Relaxed structures: In0.3125Al0.6875As0.6875Sb0.3125/InP0.8125Sb0.1875 on InP(110)

Each layer is strained to the substrate's lattice, and an alloy is one quasirandom cell.

A superlattice of the two layers (Al22As22In42P26Sb16), relaxed in r2SCAN:
128
Lattice="8.3226 0 0 0 11.77 0 0 0 34.1552" pbc="T T T"
In 0.102 0.084 0.979
Al 4.051 0.157 1.03
Al 0.016 5.841 0.973
As 6.223 4.573 1.065
Al 4.153 5.917 1.057
As 2.21 10.371 1.085
As 2.106 4.517 1.18
Sb 6.13 10.33 1.157
As 0.124 1.622 3.092
In 6.199 2.947 3.116
As 4.212 7.303 3.149
Sb 8.256 7.367 3.15
As 4.018 1.464 3.151
Al 2.109 3.025 3.173
Al 6.097 8.869 3.339
In 2.186 8.964 3.282
Al 4.035 5.895 5.16
As 6.116 10.48 5.202
In 0.005 0.164 5.265
Al 4.133 0.171 5.304
As 2.128 4.35 5.267
Al 0.164 5.816 5.26
Sb 6.228 4.48 5.403
As 2.183 10.468 5.437
In 6.215 8.939 7.312
As 4.138 1.569 7.409
As 0.015 1.732 7.403
Al 2.124 3.048 7.415
Sb 4.025 7.3 7.382
Sb 0.147 7.365 7.384
Al 2.13 9.072 7.445
Al 6.195 2.958 7.525
As 6.215 4.477 9.447
In 0.109 0.169 9.509
Al 4.051 0.213 9.498
Al 0.021 5.764 9.489
As 2.207 10.418 9.462
As 2.113 4.396 9.55
Al 4.148 5.841 9.583
Sb 6.138 10.413 9.646
As 4.008 1.487 11.616
As 0.128 1.65 11.639
In 6.195 2.95 11.579
Al 2.109 3.039 11.648
As 4.209 7.256 11.625
Sb 8.259 7.315 11.63
In 2.183 8.932 11.634
Al 6.1 8.828 11.758
As 6.115 10.451 13.624
In 0.008 0.112 13.741
Al 4.135 0.141 13.712
Al 4.04 5.896 13.668
As 2.127 4.346 13.765
Al 0.156 5.806 13.766
As 2.192 10.424 13.819
Sb 6.229 4.461 13.89
As 4.157 1.516 15.801
Sb 0.114 7.415 15.834
Sb 4.048 7.377 15.83
In 6.221 9.04 15.823
As 0.011 1.598 15.927
Al 2.109 2.942 15.871
Al 2.104 9.088 15.873
Al 6.221 2.879 15.982
P 2.087 4.204 17.895
P 6.239 4.243 17.896
P 2.081 10.284 17.882
In 0.031 0.005 18.048
In 0.019 5.689 18.021
In 4.146 5.683 18.035
P 6.248 10.336 17.999
In 4.138 11.768 18.003
In 2.079 8.682 19.856
In 6.247 8.653 19.925
In 6.244 2.812 19.974
P 0.037 1.446 20.145
P 4.128 1.441 20.112
In 2.083 2.943 20.124
P 0.025 7.199 20.07
P 4.14 7.211 20.067
Sb 2.08 10.158 22.218
In 0.002 0.155 22.33
In 4.16 0.155 22.311
Sb 6.241 4.336 22.27
P 2.084 4.359 22.29
In 0.119 5.963 22.322
In 4.045 5.967 22.317
Sb 6.244 10.164 22.253
P 0.03 1.43 24.528
P 4.131 1.418 24.528
In 2.085 2.941 24.458
P 0.021 7.236 24.541
P 4.141 7.237 24.539
In 6.238 2.822 24.575
In 2.082 8.707 24.574
In 6.241 8.673 24.575
P 2.084 4.315 26.607
P 6.238 4.334 26.594
In 0.011 5.762 26.626
In 4.15 5.77 26.627
P 2.08 10.227 26.586
P 6.242 10.229 26.591
In 0.018 11.688 26.602
In 4.143 11.69 26.624
In 6.235 2.803 28.593
In 2.077 8.723 28.606
In 6.243 8.702 28.625
P 0.025 1.413 28.685
P 4.137 1.393 28.737
In 2.088 2.91 28.734
P 0.017 7.25 28.701
P 4.142 7.26 28.702
In 8.319 0.207 30.928
P 2.089 4.346 30.881
Sb 6.239 4.328 30.882
In 0.127 5.94 30.907
In 4.041 5.943 30.905
In 4.159 0.176 31
Sb 2.067 10.193 30.951
Sb 6.251 10.184 30.955
P 0.037 1.565 33.078
In 2.099 3.058 33.109
P 4.105 1.48 33.217
In 6.21 2.894 33.23
P 4.117 7.142 33.189
P 0.058 7.162 33.174
In 6.237 8.549 33.192
In 2.102 8.679 33.267
